Relaxed structures: P63/mmc Zn(0001) on Fm-3m MgO(100)

15 cells of Zn(0001) on 10 of MgO(100), with [25-70] along [01-2]; the film is strained by +0.7% and −3.1% in the plane and +2.9% along its normal. The learned potential PET-MAD placed the film on the substrate, for up to three pairs of terminations. DFT then relaxed up to 6 Å on each side of the interface, with the rest of the substrate held and the rest of the film rigid, and the same atoms of each slab alone.

The interface (Mg90O90Zn75), relaxed in r2SCAN+rVV10:
255
Lattice="2.9591 8.8772 0 -8.8772 2.9591 0 0 0 43.2" pbc="T T F"
O -4.441 1.479 6.957
O -1.482 1.479 6.957
Mg -5.921 2.959 6.973
Mg -2.962 2.959 6.973
Mg -0.003 2.959 6.973
O -7.4 4.438 6.957
O -4.441 4.438 6.957
O -1.482 4.438 6.957
O 1.477 4.438 6.957
Mg -5.921 5.918 6.973
Mg -2.962 5.918 6.973
Mg -0.003 5.918 6.973
O -4.441 7.397 6.957
O -1.482 7.397 6.957
O 1.477 7.397 6.957
Mg -5.921 8.877 6.973
Mg -2.962 8.877 6.973
Mg -0.003 8.877 6.973
Mg 2.956 8.877 6.973
O -4.441 10.357 6.957
Mg -4.441 1.479 9.061
Mg -1.482 1.479 9.061
O -5.921 2.959 9.08
O -2.962 2.959 9.08
O -0.003 2.958 9.08
Mg -7.4 4.439 9.061
Mg -4.441 4.439 9.061
Mg -1.482 4.439 9.061
Mg 1.477 4.439 9.061
O -5.921 5.918 9.08
O -2.962 5.918 9.08
O -0.003 5.918 9.08
Mg -4.441 7.397 9.061
Mg -1.482 7.397 9.061
Mg 1.477 7.397 9.061
O -5.921 8.877 9.08
O -2.962 8.877 9.08
O -0.003 8.877 9.08
O 2.956 8.877 9.08
Mg -4.441 10.357 9.061
O -1.481 1.479 11.173
Mg -5.92 2.959 11.155
Mg -2.961 2.959 11.155
Mg -0.002 2.959 11.155
O -7.399 4.438 11.173
O -4.44 4.438 11.173
O -1.481 4.438 11.173
O 1.478 4.438 11.173
Mg -5.92 5.918 11.155
Mg -2.961 5.918 11.155
Mg -0.002 5.918 11.155
O -4.44 7.397 11.173
O -1.481 7.397 11.173
O 1.478 7.397 11.173
Mg -5.92 8.877 11.155
Mg -2.961 8.877 11.155
Mg -0.002 8.877 11.155
Mg 2.957 8.877 11.155
O -4.44 10.356 11.173
O -1.481 10.356 11.173
O 0 0 13.255
Mg -4.439 1.48 13.255
Mg -1.48 1.48 13.255
O -5.918 2.959 13.255
O -2.959 2.959 13.255
O 0 2.959 13.255
Mg -7.398 4.439 13.255
Mg -4.439 4.439 13.255
Mg -1.48 4.439 13.255
Mg 1.48 4.439 13.255
O -5.918 5.918 13.255
O -2.959 5.918 13.255
O 0 5.918 13.255
Mg -4.439 7.398 13.255
Mg -1.479 7.398 13.255
Mg 1.48 7.398 13.255
O -5.918 8.877 13.255
O -2.959 8.877 13.255
O 0 8.877 13.255
Mg -4.439 10.357 13.255
Mg 0 0 15.348
O -4.439 1.48 15.348
O -1.48 1.48 15.348
Mg -5.918 2.959 15.348
Mg -2.959 2.959 15.348
Mg 0 2.959 15.348
O -7.398 4.439 15.348
O -4.439 4.439 15.348
O -1.48 4.439 15.348
O 1.48 4.439 15.348
Mg -5.918 5.918 15.348
Mg -2.959 5.918 15.348
Mg 0 5.918 15.348
O -4.439 7.398 15.348
O -1.479 7.398 15.348
O 1.48 7.398 15.348
Mg -5.918 8.877 15.348
Mg -2.959 8.877 15.348
Mg 0 8.877 15.348
O -4.439 10.357 15.348
O 0 0 17.44
Mg -4.439 1.479 17.44
Mg -1.48 1.48 17.44
O -5.918 2.959 17.44
O -2.959 2.959 17.44
O 0 2.959 17.44
Mg -7.398 4.439 17.44
Mg -4.439 4.439 17.44
Mg -1.48 4.439 17.44
Mg 1.48 4.439 17.44
O -5.918 5.918 17.44
O -2.959 5.918 17.44
O 0 5.918 17.44
Mg -4.439 7.398 17.44
Mg -1.479 7.398 17.44
Mg 1.48 7.398 17.44
O -5.918 8.877 17.44
O -2.959 8.877 17.44
O 0 8.877 17.44
Mg -4.439 10.357 17.44
Mg -0.001 0 19.539
O -1.482 1.475 19.541
Mg -5.918 2.958 19.54
Mg -2.96 2.958 19.541
Mg -0.001 2.959 19.54
O -7.399 4.433 19.54
O -4.441 4.434 19.538
O -1.48 4.438 19.539
O 1.481 4.442 19.538
Mg -5.918 5.917 19.539
Mg -2.958 5.917 19.54
Mg 0.001 5.918 19.541
O -4.438 7.402 19.54
O -1.478 7.4 19.541
O 1.48 7.4 19.542
Mg -5.918 8.877 19.539
Mg -2.958 8.876 19.54
Mg 0 8.877 19.541
O -4.439 10.356 19.541
O -1.481 10.354 19.542
Mg -1.485 1.485 21.645
O -2.974 2.947 21.643
O -0.005 2.957 21.626
Mg -7.398 4.446 21.637
Mg -4.436 4.44 21.642
Mg -1.48 4.437 21.644
Mg 1.476 4.435 21.642
O -5.918 5.917 21.623
O -2.954 5.917 21.626
O 0.014 5.928 21.643
Mg -4.439 7.388 21.637
Mg -1.475 7.389 21.645
Mg 1.48 7.396 21.64
Mg -4.439 10.355 21.638
Mg -1.482 10.355 21.641
O -5.922 2.941 21.652
O -5.916 8.893 21.652
O -2.959 8.889 21.651
O 0 8.876 21.658
O -5.92 11.821 21.652
Mg 0.002 0.054 23.738
O -1.494 1.482 23.726
Mg -5.912 3.004 23.748
Mg 0.004 2.966 23.747
O -7.4 4.444 23.713
O -4.436 4.436 23.721
O -1.48 4.437 23.726
O 1.476 4.437 23.72
Mg -5.918 5.916 23.745
Mg -2.964 5.908 23.749
O -4.437 7.388 23.713
O -1.466 7.392 23.728
Mg -5.924 8.826 23.748
Mg -2.961 8.82 23.738
Mg -2.939 2.978 23.764
Mg -0.021 5.894 23.765
Mg -0.002 8.878 23.763
O -4.441 10.353 23.841
O 1.502 7.404 23.86
O -1.506 10.346 23.854
Zn 1.782 7.553 26.133
Zn -4.455 10.369 26.061
Zn -1.82 10.215 26.157
Zn -0.729 7.802 26.726
Zn 0.263 0.824 26.788
Zn -2.28 1.079 26.75
Zn -0.902 3.262 26.841
Zn -6.052 3.608 26.838
Zn -4.668 5.842 26.804
Zn -7.22 6.019 26.799
Zn -3.272 8.076 26.801
Zn -3.482 3.452 26.884
Zn 0.477 5.441 26.891
Zn -2.11 5.63 26.852
Zn -5.832 8.26 26.852
Zn -0.951 1.723 29.111
Zn -3.521 1.93 29.139
Zn -6.076 2.124 29.141
Zn -2.13 4.124 29.15
Zn -4.704 4.311 29.122
Zn -7.268 4.49 29.101
Zn 1.816 6.123 29.132
Zn -0.755 6.318 29.147
Zn -3.327 6.513 29.15
Zn -5.887 6.696 29.148
Zn 0.638 8.451 29.111
Zn -1.935 8.683 29.104
Zn -4.499 8.889 29.11
Zn -5.676 11.198 29.139
Zn 0.434 3.921 29.155
Zn 0.28 0.89 31.399
Zn -2.284 1.087 31.399
Zn -0.904 3.257 31.399
Zn -3.468 3.454 31.399
Zn -6.033 3.652 31.399
Zn 0.477 5.427 31.399
Zn -2.087 5.624 31.399
Zn -4.652 5.822 31.399
Zn -7.216 6.019 31.399
Zn 1.858 7.597 31.399
Zn -0.706 7.794 31.399
Zn -3.271 7.992 31.399
Zn -5.835 8.189 31.399
Zn -1.89 10.162 31.399
Zn -4.454 10.359 31.399
Zn -0.969 1.748 33.751
Zn -3.534 1.946 33.751
Zn -6.098 2.143 33.751
Zn 0.412 3.918 33.751
Zn -2.153 4.115 33.751
Zn -4.717 4.313 33.751
Zn -7.282 4.51 33.751
Zn 1.793 6.088 33.751
Zn -0.772 6.285 33.751
Zn -3.337 6.483 33.751
Zn -5.901 6.68 33.751
Zn 0.609 8.455 33.751
Zn -1.956 8.653 33.751
Zn -4.52 8.85 33.751
Zn -5.704 11.217 33.751
Zn 0.254 0.88 36.181
Zn -2.31 1.077 36.181
Zn -0.929 3.247 36.181
Zn -3.494 3.445 36.181
Zn -6.058 3.642 36.181
Zn 0.452 5.417 36.181
Zn -2.113 5.615 36.181
Zn -4.677 5.812 36.181
Zn -7.242 6.009 36.181
Zn 1.833 7.587 36.181
Zn -0.732 7.785 36.181
Zn -3.297 7.982 36.181
Zn -5.861 8.179 36.181
Zn -1.916 10.152 36.181
Zn -4.48 10.349 36.181

The strained slab of P63/mmc Zn(0001) alone (Zn75), relaxed in r2SCAN+rVV10:
75
Lattice="2.9591 8.8772 0 -8.8772 2.9591 0 0 0 23.04" pbc="T T F"
Zn 0.281 0.872 6.914
Zn -2.283 1.069 6.914
Zn -0.902 3.239 6.915
Zn -3.467 3.436 6.914
Zn -6.031 3.634 6.914
Zn 0.479 5.409 6.914
Zn -2.086 5.606 6.914
Zn -4.65 5.804 6.914
Zn -7.215 6.001 6.914
Zn 1.86 7.579 6.914
Zn -0.705 7.776 6.914
Zn -3.269 7.973 6.914
Zn -5.834 8.171 6.914
Zn -1.889 10.143 6.913
Zn -4.453 10.341 6.914
Zn -0.944 1.738 9.266
Zn -3.509 1.935 9.266
Zn -6.073 2.132 9.266
Zn 0.437 3.908 9.267
Zn -2.128 4.105 9.266
Zn -4.692 4.302 9.266
Zn -7.257 4.5 9.266
Zn 1.818 6.078 9.266
Zn -0.747 6.275 9.266
Zn -3.311 6.472 9.267
Zn -5.876 6.67 9.267
Zn 0.634 8.445 9.266
Zn -1.93 8.642 9.266
Zn -4.495 8.84 9.265
Zn -5.678 11.207 9.267
Zn -2.271 1.073 11.514
Zn -0.89 3.243 11.514
Zn -3.455 3.441 11.514
Zn -6.02 3.638 11.514
Zn -8.584 3.835 11.514
Zn 0.49 5.413 11.514
Zn -2.074 5.611 11.514
Zn -4.639 5.808 11.514
Zn -7.203 6.005 11.514
Zn 1.871 7.583 11.514
Zn -0.693 7.78 11.514
Zn -3.258 7.978 11.514
Zn -5.822 8.175 11.514
Zn -1.877 10.148 11.514
Zn -4.441 10.345 11.514
Zn -0.956 1.734 13.866
Zn -3.521 1.932 13.866
Zn -6.085 2.129 13.866
Zn 0.425 3.904 13.866
Zn -2.14 4.102 13.866
Zn -4.704 4.299 13.866
Zn -7.269 4.496 13.866
Zn 1.806 6.074 13.866
Zn -0.759 6.272 13.866
Zn -3.323 6.469 13.866
Zn -5.888 6.666 13.866
Zn 0.622 8.442 13.866
Zn -1.942 8.639 13.866
Zn -4.507 8.836 13.866
Zn -5.691 11.203 13.866
Zn 0.267 0.866 16.296
Zn -2.297 1.064 16.296
Zn -0.916 3.234 16.296
Zn -3.481 3.431 16.296
Zn -6.045 3.628 16.296
Zn 0.465 5.404 16.296
Zn -2.1 5.601 16.296
Zn -4.664 5.798 16.296
Zn -7.229 5.995 16.296
Zn 1.846 7.574 16.296
Zn -0.719 7.771 16.296
Zn -3.283 7.968 16.296
Zn -5.848 8.165 16.296
Zn -1.902 10.138 16.296
Zn -4.467 10.335 16.296
